Relaxed point defects in BaTiTeO6 (P-31c)

Each is one defect in a periodic cell, named by the atoms that it adds and removes. Nearby atoms may have rearranged, and its site needn't be the most stable one. Unless it was free, the lattice is the bulk crystal's, which may come from another functional.

One interstitial Ba atom (Ba9O48Te8Ti8, charge +2), relaxed in r2SCAN:
73
Lattice="10.4658 0 0 5.2329 9.0636 0 0 0 11.4913" pbc="T T T"
Ba 0.005 0.004 0.01
Ba 5.231 3.026 0.078
O 10.208 4.525 1.677
O 11.91 6.568 1.679
O 9.288 7.018 1.676
O 7.349 8.998 1.747
O 7.227 0.229 1.798
O 9.458 1.853 1.752
O 1.813 2.678 1.793
O 6.651 6.145 1.797
O 14.595 7.273 1.753
O 4.366 1.595 2
O 6.898 2.986 2.001
O 4.426 4.489 2.001
Te 2.69 1.369 2.896
Te 7.927 1.644 2.899
Ti 10.614 2.996 2.876
Te 10.468 6.038 2.867
Te 5.077 6.05 2.898
Ti 7.76 7.43 2.877
Ti 13.025 7.694 2.875
Ti 5.229 3.023 3.296
O 8.465 0.113 3.93
O 1.09 1.664 3.924
O 11.13 4.587 3.932
O 8.88 6.19 3.933
O 6.136 7.282 3.927
O 11.39 7.338 3.933
O 8.994 2.819 3.976
O 13.995 6.39 3.98
O 8.41 8.924 3.976
O 6.439 1.877 4.157
O 3.627 2.548 4.152
O 5.619 4.646 4.155
Ba 5.249 0.036 5.746
Ba 2.645 4.506 5.748
Ba 7.806 4.522 5.748
Ba 15.693 9.059 5.762
O 4.07 1.91 7.307
O 6.778 2.559 7.308
O 4.863 4.58 7.303
O 2.043 0.062 7.532
O 9.394 1.742 7.536
O 11.873 2.856 7.537
O 6.998 6.42 7.534
O 4.256 7.25 7.529
O 12.53 8.854 7.535
O 9.749 4.526 7.573
O 12.132 6.182 7.575
O 9.504 7.421 7.573
Te 5.236 3.018 8.314
Ti 10.46 6.045 8.532
Ti 7.776 1.365 8.578
Ti 2.53 1.65 8.573
Te 10.304 3.009 8.649
Ti 5.393 6.044 8.574
Te 13.174 7.417 8.649
Te 7.911 7.702 8.647
O 6.045 1.658 9.487
O 3.649 2.999 9.483
O 6.008 4.404 9.484
O 3.195 0.165 9.714
O 11.403 1.856 9.731
O 8.722 2.693 9.713
O 3.768 6.199 9.71
O 6.358 7.333 9.724
O 13.636 8.946 9.727
O 10.739 4.498 9.796
O 8.978 6.577 9.795
O 11.664 7.063 9.795
Ba 8.268 4.771 11.486
Ba 12.66 4.77 11.482
Ba 10.458 8.582 11.486

One interstitial Ti atom (Ba8O48Te8Ti9, charge +4), loosely relaxed in r2SCAN:
73
Lattice="10.4658 0 0 5.2329 9.0636 0 0 0 11.4913" pbc="T T T"
Ti 5.251 2.996 0.166
O 4.224 1.911 1.429
O 6.7 2.685 1.437
O 4.791 4.439 1.443
O 7.375 9.036 1.648
O 9.399 1.794 1.652
O 1.578 2.711 1.675
O 6.828 6.296 1.691
O 4.183 7.222 1.651
O 12.504 9.043 1.682
O 10.061 4.536 1.787
O 11.943 6.401 1.783
O 9.389 7.094 1.793
Te 2.571 1.478 2.702
Te 7.867 1.451 2.7
Te 5.251 6.067 2.698
Ti 5.227 3.01 2.932
Ti 10.454 2.991 2.893
Ti 7.86 7.53 2.915
Ti 13.08 7.524 2.881
Te 10.468 6.01 2.964
O 6.259 1.705 3.749
O 3.579 2.76 3.745
O 3.306 0.088 3.806
O 8.717 2.78 3.797
O 5.838 4.552 3.759
O 3.674 6.133 3.793
O 8.438 0.034 3.866
O 1.051 1.68 3.862
O 6.188 7.275 3.869
O 11.003 4.499 4.035
O 8.895 6.306 4.046
O 11.509 7.226 4.037
Ba 5.281 0.001 5.779
Ba 2.626 4.495 5.779
Ba 7.814 4.521 5.786
Ba 15.687 9.046 5.763
O 9.951 4.434 7.4
O 12.126 6.399 7.395
O 9.325 7.298 7.4
O 7.318 0.043 7.583
O 1.643 2.734 7.602
O 6.788 6.265 7.604
O 9.506 1.701 7.655
O 4.263 7.344 7.657
O 7.179 9.052 7.664
O 4.247 1.761 7.793
O 6.803 2.754 7.802
O 4.672 4.475 7.793
Ti 10.47 6.052 8.369
Te 10.512 3.033 8.619
Te 7.828 7.514 8.621
Te 13.074 7.577 8.615
Ti 2.585 1.439 8.802
Ti 7.949 1.506 8.793
Te 5.234 2.996 8.813
Ti 5.193 6.08 8.804
O 10.985 4.585 9.611
O 8.949 6.346 9.622
O 11.485 7.243 9.599
O 11.508 1.9 9.839
O 8.96 2.813 9.757
O 14.018 6.331 9.759
O 6.351 7.193 9.84
O 8.397 8.966 9.776
O 13.572 9.01 9.824
O 6.21 1.916 10.179
O 3.795 2.699 10.151
O 5.683 4.394 10.165
Ba 12.7 4.717 11.487
Ba 8.235 4.759 11.482
Ba 10.443 8.589 11.488
Ba 5.257 9.054 11.46

One interstitial Ti atom (Ba8O48Te8Ti9, charge +3, atomic moments summing to 0.9 μB), loosely relaxed in r2SCAN:
73
Lattice="10.4658 0 0 5.2329 9.0636 0 0 0 11.4913" pbc="T T T"
Ba 8.217 4.745 0.021
Ba 12.707 4.72 0.021
Ba 10.473 8.614 0.021
Ba 5.242 9.049 0.003
Ti 5.235 3.004 0.076
O 4.231 1.824 1.524
O 6.762 2.729 1.529
O 4.714 4.471 1.531
O 7.285 0.031 1.694
O 9.427 1.808 1.673
O 1.624 2.701 1.682
O 6.783 6.274 1.697
O 14.634 7.239 1.674
O 7.35 9.024 1.669
O 10.096 4.541 1.77
O 11.939 6.441 1.774
O 9.371 7.087 1.775
Te 2.627 1.462 2.711
Te 7.87 1.518 2.716
Te 5.203 6.039 2.718
Ti 5.233 3.01 2.878
Ti 10.502 2.992 2.885
Ti 7.828 7.51 2.897
Ti 13.072 7.573 2.889
Te 10.468 6.023 2.956
O 3.29 0.035 3.824
O 6.299 1.762 3.814
O 3.613 2.711 3.805
O 8.782 2.805 3.821
O 5.779 4.557 3.816
O 3.632 6.184 3.826
O 8.44 0.07 3.874
O 1.084 1.688 3.866
O 6.17 7.261 3.874
O 11.048 4.525 4.017
O 8.881 6.27 4.021
O 11.472 7.274 4.02
Ba 5.231 9.052 5.741
Ba 5.275 0.051 5.755
Ba 2.66 4.453 5.753
Ba 7.775 4.507 5.755
O 9.908 4.428 7.416
O 12.141 6.345 7.417
O 9.363 7.315 7.419
O 7.291 0 7.594
O 1.607 2.734 7.594
O 6.821 6.276 7.601
O 9.486 1.676 7.661
O 4.182 1.817 7.715
O 6.787 2.685 7.714
O 4.734 4.508 7.715
O 4.27 7.352 7.661
O 7.186 9.052 7.663
Ti 10.472 6.029 8.384
Te 10.48 3.017 8.616
Te 7.854 7.521 8.62
Te 13.076 7.545 8.617
Te 5.234 3.003 8.742
Ti 2.57 1.449 8.793
Ti 7.914 1.48 8.797
Ti 5.221 6.087 8.795
O 10.983 4.555 9.619
O 8.941 6.326 9.626
O 11.493 7.213 9.619
O 8.92 2.812 9.746
O 14.033 6.296 9.748
O 11.483 1.87 9.825
O 6.359 7.223 9.828
O 8.446 8.98 9.752
O 13.567 8.99 9.825
O 6.225 1.906 10.121
O 3.788 2.702 10.119
O 5.693 4.411 10.118

One interstitial Te atom (Ba8O48Te9Ti8, charge +6), loosely relaxed in r2SCAN:
73
Lattice="10.4658 0 0 5.2329 9.0636 0 0 0 11.4913" pbc="T T T"
Ba 8.323 4.772 0.034
Ba 12.642 4.835 0.033
Ba 10.417 8.527 0.034
Te 5.238 3.022 0.122
O 4.378 1.825 1.362
O 6.7 2.876 1.361
O 4.63 4.364 1.358
O 7.273 0.061 1.723
O 9.436 1.838 1.674
O 1.643 2.714 1.706
O 6.764 6.287 1.718
O 14.601 7.253 1.675
O 7.372 9.022 1.667
O 10.158 4.558 1.81
O 11.896 6.507 1.818
O 9.339 7.037 1.813
Te 2.53 1.435 2.761
Te 7.958 1.464 2.77
Te 5.213 6.175 2.772
Ti 5.233 3.032 2.924
Ti 10.504 3.036 2.914
Ti 7.855 7.51 2.928
Ti 13.035 7.571 2.927
Te 10.463 6.032 3.028
O 6.324 1.799 3.738
O 3.614 2.702 3.728
O 5.755 4.595 3.735
O 3.308 0.06 3.83
O 8.77 2.825 3.83
O 3.632 6.187 3.839
O 8.458 0.055 3.927
O 1.048 1.692 3.909
O 6.18 7.324 3.919
O 11.012 4.526 4.084
O 8.882 6.313 4.087
O 11.489 7.262 4.09
Ba 5.269 0.026 5.8
Ba 10.459 0.009 5.777
Ba 2.621 4.501 5.798
Ba 7.815 4.534 5.8
O 9.883 4.456 7.462
O 12.138 6.338 7.461
O 9.382 7.349 7.462
O 9.501 1.699 7.639
O 12.048 2.779 7.609
O 6.853 6.294 7.612
O 14.716 7.383 7.632
O 7.177 9.048 7.632
O 12.504 9.051 7.617
O 4.167 1.839 7.805
O 6.79 2.685 7.802
O 4.744 4.532 7.802
Ti 10.468 6.048 8.418
Te 10.46 3.052 8.649
Te 7.873 7.544 8.646
Ti 2.479 1.418 8.723
Ti 7.997 1.444 8.738
Te 5.236 3.02 8.747
Ti 5.222 6.202 8.723
Te 13.066 7.538 8.65
O 10.92 4.569 9.679
O 8.964 6.399 9.683
O 11.525 7.177 9.684
O 11.463 1.875 9.817
O 8.898 2.779 9.765
O 14.085 6.317 9.758
O 6.353 7.262 9.815
O 8.406 9.038 9.763
O 13.591 8.993 9.82
O 6.041 1.827 10.228
O 3.804 2.92 10.228
O 5.867 4.313 10.226
Ba 5.246 9.061 11.473

One interstitial Te atom (Ba8O48Te9Ti8, charge +4), loosely relaxed in r2SCAN:
73
Lattice="10.4658 0 0 5.2329 9.0636 0 0 0 11.4913" pbc="T T T"
Te 5.231 3.018 0.142
O 4.311 1.792 1.616
O 6.765 2.84 1.64
O 4.618 4.449 1.647
O 7.24 0.103 1.726
O 9.433 1.837 1.68
O 1.691 2.727 1.714
O 10.152 4.548 1.741
O 6.747 6.227 1.722
O 11.91 6.512 1.746
O 9.33 7.049 1.739
O 14.61 7.257 1.679
O 7.354 9.026 1.667
Te 2.602 1.436 2.756
Te 7.909 1.537 2.765
Te 5.172 6.091 2.764
Ti 10.526 3.018 2.881
Te 10.464 6.037 2.939
Ti 7.819 7.493 2.881
Ti 13.043 7.608 2.887
Ti 5.232 3.031 3.108
O 3.283 0.009 3.834
O 8.817 2.833 3.842
O 3.6 6.231 3.85
O 8.46 0.081 3.884
O 1.063 1.68 3.872
O 6.35 1.799 3.908
O 3.602 2.663 3.891
O 5.73 4.614 3.911
O 6.159 7.303 3.874
O 11.045 4.546 4.009
O 8.88 6.28 4.007
O 11.459 7.288 4.011
Ba 5.257 0.042 5.775
Ba 2.641 4.494 5.772
Ba 7.801 4.526 5.775
Ba 15.695 9.061 5.757
O 9.84 4.472 7.486
O 12.133 6.284 7.481
O 9.421 7.37 7.484
O 1.987 0.033 7.609
O 9.451 1.702 7.616
O 4.136 1.873 7.599
O 6.778 2.631 7.593
O 11.996 2.805 7.59
O 4.793 4.543 7.579
O 6.9 6.342 7.58
O 4.262 7.32 7.602
O 12.511 8.982 7.585
Ti 10.464 6.042 8.441
Te 5.237 3.025 8.594
Te 10.404 3.025 8.644
Te 13.112 7.492 8.637
Te 7.883 7.608 8.637
Ti 7.882 1.426 8.71
Ti 2.533 1.525 8.707
Ti 5.291 6.103 8.701
O 3.193 0.037 9.745
O 8.836 2.75 9.744
O 10.845 4.54 9.71
O 3.666 6.268 9.736
O 8.97 6.467 9.708
O 11.581 7.122 9.708
O 11.444 1.87 9.794
O 6.359 7.288 9.783
O 13.596 8.969 9.789
O 6.112 1.798 9.913
O 3.737 2.879 9.911
O 5.866 4.405 9.881
Ba 0.002 0 11.471
Ba 8.288 4.772 11.479
Ba 12.651 4.798 11.478
Ba 10.451 8.552 11.477

One interstitial Te atom (Ba8O48Te9Ti8, charge +5, atomic moments summing to 0.9 μB), loosely relaxed in r2SCAN:
73
Lattice="10.4658 0 0 5.2329 9.0636 0 0 0 11.4913" pbc="T T T"
Ba 8.318 4.778 0.026
Ba 12.64 4.82 0.024
Ba 10.425 8.534 0.026
Te 5.236 3.021 0.129
O 4.326 1.802 1.562
O 6.746 2.848 1.562
O 4.635 4.421 1.555
O 7.244 0.089 1.727
O 9.436 1.837 1.679
O 1.679 2.721 1.713
O 6.758 6.248 1.724
O 14.604 7.257 1.677
O 7.367 9.02 1.675
O 10.172 4.55 1.768
O 11.897 6.524 1.773
O 9.326 7.032 1.773
Te 2.586 1.437 2.757
Te 7.921 1.515 2.76
Te 5.187 6.117 2.759
Ti 10.523 3.02 2.894
Ti 7.832 7.499 2.911
Ti 13.039 7.598 2.901
Te 10.465 6.034 2.978
Ti 5.231 3.03 3.062
O 3.302 0.029 3.835
O 3.604 2.682 3.849
O 8.794 2.839 3.828
O 3.607 6.203 3.834
O 8.46 0.076 3.894
O 1.062 1.681 3.883
O 6.343 1.799 3.858
O 5.741 4.61 3.855
O 6.161 7.311 3.888
O 11.033 4.536 4.043
O 8.884 6.293 4.048
O 11.475 7.273 4.049
Ba 5.265 0.028 5.79
Ba 10.457 0.006 5.762
Ba 2.629 4.505 5.789
Ba 7.814 4.527 5.791
O 9.871 4.466 7.479
O 12.135 6.324 7.479
O 9.393 7.356 7.481
O 1.958 0.004 7.638
O 9.479 1.706 7.64
O 12.032 2.793 7.612
O 6.872 6.305 7.616
O 4.258 7.356 7.635
O 12.508 9.028 7.615
O 4.156 1.849 7.716
O 6.786 2.669 7.713
O 4.762 4.534 7.716
Ti 10.467 6.05 8.438
Ti 7.947 1.443 8.739
Ti 2.506 1.464 8.725
Te 5.236 3.017 8.689
Te 10.441 3.044 8.656
Ti 5.247 6.156 8.728
Te 13.086 7.525 8.658
Te 7.874 7.568 8.658
O 10.893 4.561 9.701
O 8.967 6.427 9.707
O 11.546 7.163 9.704
O 11.454 1.873 9.816
O 8.875 2.774 9.764
O 14.098 6.297 9.76
O 6.353 7.273 9.815
O 13.603 8.986 9.816
O 8.412 9.062 9.767
O 6.105 1.812 10.068
O 3.762 2.874 10.073
O 5.846 4.37 10.073
Ba 0.016 0.002 11.488

One interstitial Te atom (Ba8O48Te9Ti8, charge +3, atomic moments summing to 0.7 μB), loosely relaxed in r2SCAN:
73
Lattice="10.4658 0 0 5.2329 9.0636 0 0 0 11.4913" pbc="T T T"
Ba 8.196 4.658 0.006
Te 4.936 3.182 0.156
O 2.16 0.021 1.676
O 4.384 1.799 1.709
O 9.48 1.851 1.731
O 1.765 2.774 1.735
O 4.678 4.49 1.728
O 10.142 4.572 1.73
O 11.955 6.535 1.737
O 9.383 7.122 1.727
O 14.656 7.286 1.719
O 7.269 0.153 1.79
O 6.775 6.26 1.754
O 6.902 2.911 1.897
Te 2.679 1.481 2.784
Te 5.213 6.137 2.829
Te 7.954 1.585 2.85
Ti 10.582 3.035 2.886
Te 10.491 6.068 2.91
Ti 7.862 7.537 2.863
Ti 13.07 7.646 2.896
Ti 5.352 3.04 3.183
O 3.317 0.024 3.849
O 8.503 0.086 3.922
O 1.133 1.717 3.891
O 3.671 2.684 3.935
O 3.633 6.285 3.897
O 6.212 7.356 3.905
O 8.956 2.8 3.95
O 11.101 4.588 3.974
O 5.741 4.665 3.993
O 8.908 6.294 3.979
O 11.481 7.31 3.997
O 6.425 1.829 4.081
Ba 5.241 0 5.777
Ba 10.465 0.041 5.761
Ba 2.647 4.475 5.761
Ba 7.824 4.524 5.764
O 4.078 1.872 7.42
O 9.348 1.702 7.545
O 6.745 2.651 7.496
O 11.9 2.727 7.484
O 4.77 4.548 7.53
O 9.816 4.456 7.472
O 12.13 6.228 7.518
O 9.424 7.317 7.51
O 6.912 6.266 7.627
O 4.252 7.307 7.617
O 12.484 8.926 7.569
O 7.236 9.005 7.55
Te 5.176 2.978 8.498
Ti 10.448 5.997 8.472
Ti 2.503 1.498 8.59
Te 10.338 2.964 8.588
Te 13.098 7.466 8.649
Ti 7.768 1.407 8.68
Ti 5.276 6.066 8.697
Te 7.88 7.566 8.658
O 3.192 0.032 9.699
O 6.029 1.706 9.691
O 11.389 1.787 9.695
O 8.779 2.697 9.711
O 3.61 2.831 9.67
O 10.796 4.454 9.693
O 8.949 6.419 9.743
O 11.567 7.077 9.737
O 3.655 6.258 9.757
O 6.336 7.277 9.785
O 13.543 8.961 9.792
O 5.739 4.369 9.859
Ba 12.557 4.819 11.443
Ba 10.462 0.011 11.479
Ba 10.519 8.671 11.458

O in place of one Ba atom (Ba7O49Te8Ti8, charge +2), loosely relaxed in r2SCAN:
72
Lattice="10.4658 0 0 5.2329 9.0636 0 0 0 11.4913" pbc="T T T"
O 10.686 0.556 1.168
O 4.104 1.717 1.743
O 6.975 2.64 1.722
O 4.717 4.466 1.676
O 11.958 6.307 1.711
O 4.206 7.174 1.716
O 12.593 9.044 1.696
O 1.421 0.289 1.831
O 9.914 1.519 1.804
O 6.803 6.248 1.786
O 9.346 7.279 1.755
O 12.164 2.999 1.925
O 9.865 4.574 1.856
Ti 5.307 2.985 2.75
Te 5.198 5.967 2.802
Te 10.425 6.13 2.843
Ti 13.111 7.453 2.786
Te 7.802 1.361 2.884
Te 2.63 1.714 2.949
Ti 7.776 7.417 2.946
Ti 10.563 3.198 3.038
O 3.039 0.042 3.715
O 8.883 2.65 3.763
O 6.29 1.687 3.935
O 5.856 4.494 3.855
O 3.601 6.132 3.87
O 6.14 7.22 3.947
O 11.408 7.379 3.875
O 13.697 8.997 3.931
O 3.775 2.746 4.015
O 11.009 4.701 4.049
O 8.839 6.301 3.992
O 1.155 1.979 4.142
Ba 5.202 0.021 5.796
Ba 2.668 4.484 5.842
Ba 7.767 4.456 5.806
Ba 5.246 9.062 5.813
O 12.077 6.32 7.449
O 4.183 1.817 7.505
O 9.452 1.76 7.546
O 6.785 2.668 7.494
O 4.769 4.494 7.466
O 9.879 4.471 7.48
O 6.874 6.342 7.473
O 9.417 7.298 7.469
O 14.67 7.289 7.497
O 7.298 9.048 7.524
O 12.53 9.011 7.479
O 12.003 2.752 7.556
Ti 10.47 6.025 8.535
Te 5.244 3.002 8.584
Te 10.421 3.013 8.623
Ti 5.263 6.049 8.638
Te 13.092 7.529 8.567
Te 7.869 7.558 8.59
Ti 7.854 1.449 8.691
Ti 2.595 1.502 8.694
O 14.055 6.232 9.605
O 6.203 1.764 9.706
O 11.457 1.814 9.724
O 3.672 2.793 9.686
O 8.844 2.817 9.691
O 5.819 4.477 9.684
O 10.997 4.51 9.679
O 8.89 6.339 9.67
O 6.32 7.258 9.682
O 11.529 7.251 9.659
O 8.482 9.028 9.678
O 13.609 8.99 9.7
Ba 7.856 4.623 11.413
Ba 13.066 4.578 11.388
Ba 10.535 8.981 11.41

O in place of one Ba atom (Ba7O49Te8Ti8, charge -2), loosely relaxed in r2SCAN:
72
Lattice="10.4658 0 0 5.2329 9.0636 0 0 0 11.4913" pbc="T T T"
Ba 13.127 4.685 0.002
O 4.015 6.94 0.423
O 2.064 0.044 1.786
O 4.243 1.696 1.842
O 9.423 1.781 1.804
O 1.726 2.827 1.838
O 6.868 2.766 1.824
O 9.901 4.581 1.753
O 6.802 6.212 1.833
O 14.606 7.25 1.815
O 9.473 7.291 1.782
O 7.2 0.057 1.935
O 4.639 4.516 1.872
O 12.013 6.328 1.869
Ti 10.492 3.011 2.779
Ti 7.811 7.583 2.788
Te 2.63 1.496 2.895
Te 7.893 1.544 2.928
Ti 5.247 2.986 2.905
Te 10.428 6.04 2.907
Te 5.249 6.004 2.952
Ti 13 7.594 3.033
O 3.152 0.012 4.007
O 8.473 0.069 4.032
O 1.055 1.776 3.956
O 6.341 1.812 4.047
O 3.648 2.691 4.026
O 8.889 2.789 3.992
O 11.006 4.565 3.976
O 8.854 6.291 3.953
O 3.678 6.371 4.042
O 6.234 7.294 3.972
O 5.779 4.551 4.06
O 11.406 7.285 4.055
Ba 0.097 0.044 5.773
Ba 5.176 0.093 5.786
Ba 2.599 4.484 5.772
Ba 7.872 4.533 5.781
O 9.98 4.485 7.443
O 6.839 6.381 7.441
O 12.078 6.387 7.405
O 7.274 0.026 7.462
O 4.213 1.834 7.545
O 9.494 1.775 7.543
O 1.598 2.738 7.512
O 6.798 2.76 7.509
O 4.711 4.537 7.482
O 9.409 7.291 7.454
O 14.685 7.404 7.496
O 2.083 0.01 7.553
Ti 10.49 6.044 8.536
Te 13.079 7.598 8.532
Te 10.506 3.021 8.601
Te 5.239 3.063 8.59
Ti 5.242 6.114 8.642
Te 7.864 7.554 8.584
Ti 7.875 1.523 8.676
Ti 2.619 1.512 8.766
O 13.991 6.237 9.516
O 8.893 2.895 9.645
O 11.082 4.539 9.648
O 8.866 6.272 9.628
O 11.497 7.321 9.619
O 11.488 1.83 9.733
O 6.239 1.85 9.729
O 3.692 2.824 9.736
O 5.816 4.539 9.686
O 6.332 7.274 9.688
O 8.542 9 9.682
O 13.578 9.051 9.68
Ba 7.819 4.563 11.459
Ba 10.606 9.043 11.482

O in place of one Ba atom (Ba7O49Te8Ti8, charge -4), loosely relaxed in r2SCAN:
72
Lattice="10.4658 0 0 5.2329 9.0636 0 0 0 11.4913" pbc="T T T"
Ba 7.958 4.521 0.009
Ba 12.982 4.734 0.082
Ba 10.648 8.928 0.085
O 12.848 7.42 0.331
O 4.832 4.563 1.477
O 13.77 7.497 1.46
O 4.264 1.794 1.703
O 7.514 8.997 1.728
O 1.623 2.673 1.762
O 6.913 2.843 1.848
O 7.142 6.244 1.78
O 9.962 4.406 1.877
O 9.771 7.109 1.936
O 9.296 1.584 2
O 6.772 0.169 2.306
O 12.23 5.836 2.374
Ti 5.181 3.226 2.685
Te 5.354 6.309 2.703
Te 2.708 1.463 2.787
Ti 10.463 2.795 2.893
Ti 8.059 7.516 2.867
Te 7.712 1.601 3.106
Te 10.519 5.788 3.134
Ti 12.918 7.596 3.136
O 3.547 2.866 3.808
O 3.445 0.087 3.915
O 1.115 1.532 3.893
O 5.561 4.788 3.871
O 6.527 7.324 3.988
O 8.855 2.788 4.091
O 8.9 6.113 4.066
O 6.229 2.204 4.164
O 10.971 4.262 4.195
O 14.258 6.835 4.152
O 8.173 0.191 4.308
O 11.378 7.096 4.28
Ba 2.81 4.694 5.58
Ba 5.404 0.161 5.703
Ba 7.575 4.491 5.68
Ba 5.214 8.946 5.673
O 4.864 4.473 7.426
O 9.863 4.525 7.431
O 12.139 6.302 7.43
O 4.256 1.794 7.52
O 9.576 1.752 7.508
O 6.851 2.628 7.469
O 12.117 2.882 7.481
O 6.911 6.401 7.451
O 4.26 7.253 7.48
O 9.446 7.409 7.461
O 12.622 8.995 7.461
O 2.01 0.047 7.569
Ti 10.479 6.081 8.445
Te 10.519 3.071 8.533
Te 5.319 2.986 8.576
Ti 5.335 6.04 8.641
Te 13.154 7.513 8.564
Te 7.884 7.621 8.592
Ti 7.964 1.446 8.657
Ti 2.632 1.577 8.704
O 8.922 2.856 9.606
O 5.97 4.469 9.633
O 11.031 4.581 9.619
O 3.628 6.156 9.554
O 8.9 6.354 9.633
O 11.534 7.321 9.568
O 13.758 8.992 9.626
O 3.3 0.011 9.674
O 6.298 1.746 9.701
O 11.524 1.913 9.691
O 3.747 2.865 9.689
O 6.344 7.268 9.688

O in place of one Ba atom (Ba7O49Te8Ti8, charge +1, atomic moments summing to 0.9 μB), loosely relaxed in r2SCAN:
72
Lattice="10.4658 0 0 5.2329 9.0636 0 0 0 11.4913" pbc="T T T"
O 10.688 0.558 1.132
O 9.934 1.514 1.749
O 6.961 2.633 1.728
O 4.702 4.468 1.689
O 11.972 6.298 1.716
O 4.211 7.175 1.72
O 12.594 9.043 1.698
O 1.411 0.291 1.77
O 4.099 1.719 1.756
O 6.808 6.234 1.785
O 9.355 7.284 1.752
O 12.168 3.001 1.928
O 9.869 4.577 1.85
Ti 5.302 2.997 2.759
Te 5.199 5.97 2.807
Te 10.433 6.134 2.839
Ti 13.12 7.445 2.79
Te 7.771 1.356 2.898
Ti 7.781 7.402 2.938
Te 2.631 1.725 2.964
Ti 10.562 3.206 3.031
O 3.019 0.041 3.698
O 8.881 2.639 3.734
O 6.266 1.682 3.949
O 5.865 4.496 3.856
O 3.606 6.135 3.882
O 6.143 7.231 3.934
O 11.403 7.39 3.872
O 13.707 9.002 3.927
O 3.776 2.752 4.029
O 11.016 4.7 4.042
O 8.842 6.291 3.983
O 1.142 1.968 4.133
Ba 5.204 0.025 5.852
Ba 2.668 4.475 5.887
Ba 7.761 4.486 5.863
Ba 5.25 9.05 5.852
O 9.451 1.74 7.546
O 4.177 1.84 7.486
O 6.786 2.673 7.487
O 11.996 2.722 7.511
O 4.78 4.519 7.462
O 9.895 4.456 7.475
O 12.081 6.323 7.451
O 6.855 6.357 7.467
O 9.41 7.278 7.461
O 14.671 7.304 7.516
O 7.303 9.047 7.518
O 12.521 9.01 7.482
Ti 10.467 6.011 8.531
Te 5.239 3.016 8.569
Te 10.444 2.985 8.621
Te 13.089 7.534 8.58
Te 7.862 7.557 8.593
Ti 2.587 1.511 8.701
Ti 7.852 1.454 8.698
Ti 5.269 6.068 8.674
O 14.047 6.236 9.622
O 6.196 1.779 9.704
O 11.479 1.822 9.749
O 3.674 2.807 9.687
O 8.851 2.816 9.683
O 5.817 4.48 9.694
O 11.002 4.502 9.677
O 8.888 6.325 9.663
O 11.52 7.234 9.665
O 6.339 7.251 9.714
O 8.505 9.025 9.663
O 13.577 8.996 9.72
Ba 7.856 4.612 11.375
Ba 13.06 4.564 11.36
Ba 10.546 8.989 11.369

O in place of one Ba atom (Ba7O49Te8Ti8, charge -1, atomic moments summing to 0.8 μB), loosely relaxed in r2SCAN:
72
Lattice="10.4658 0 0 5.2329 9.0636 0 0 0 11.4913" pbc="T T T"
O 4.183 7.182 0.484
O 9.941 4.571 1.722
O 2.083 0.017 1.765
O 4.226 1.728 1.81
O 9.405 1.782 1.781
O 1.703 2.799 1.811
O 6.842 2.785 1.809
O 6.816 6.196 1.835
O 12.048 6.347 1.846
O 9.493 7.281 1.772
O 14.731 7.403 1.793
O 7.193 0.062 1.913
O 4.62 4.588 1.862
Ti 10.486 2.997 2.782
Ti 7.852 7.579 2.793
Te 2.618 1.486 2.871
Te 7.875 1.568 2.902
Ti 5.225 2.985 2.892
Te 10.448 6.02 2.881
Te 5.31 5.981 2.974
Ti 12.95 7.637 3.048
O 1.037 1.742 3.929
O 8.88 6.267 3.937
O 3.687 6.376 3.92
O 3.169 0.005 3.983
O 8.45 0.078 4.012
O 6.308 1.801 4.011
O 3.626 2.689 4.001
O 8.872 2.801 3.973
O 11.049 4.563 3.952
O 6.239 7.295 3.972
O 11.407 7.297 4.047
O 5.769 4.53 4.082
Ba 0.077 0.042 5.798
Ba 5.172 0.102 5.821
Ba 2.624 4.489 5.783
Ba 7.874 4.531 5.802
O 12.08 6.367 7.429
O 7.278 0.007 7.481
O 1.59 2.742 7.515
O 6.798 2.753 7.521
O 4.702 4.526 7.506
O 9.969 4.483 7.453
O 6.834 6.365 7.469
O 9.394 7.289 7.465
O 14.67 7.362 7.509
O 2.066 0 7.561
O 4.212 1.833 7.554
O 9.489 1.768 7.551
Ti 10.475 6.047 8.535
Te 10.497 3.018 8.608
Te 5.243 3.051 8.61
Te 7.847 7.55 8.605
Te 13.075 7.582 8.559
Ti 7.875 1.506 8.687
Ti 5.237 6.096 8.652
Ti 2.612 1.508 8.752
O 13.999 6.248 9.587
O 8.86 6.279 9.647
O 11.491 7.307 9.639
O 6.243 1.839 9.744
O 11.494 1.842 9.747
O 8.891 2.875 9.654
O 5.806 4.531 9.712
O 11.057 4.538 9.664
O 6.308 7.276 9.707
O 8.521 9.003 9.688
O 13.594 9.035 9.701
O 3.691 2.808 9.752
Ba 7.85 4.54 11.445
Ba 13.038 4.558 11.455
Ba 10.556 9.054 11.453
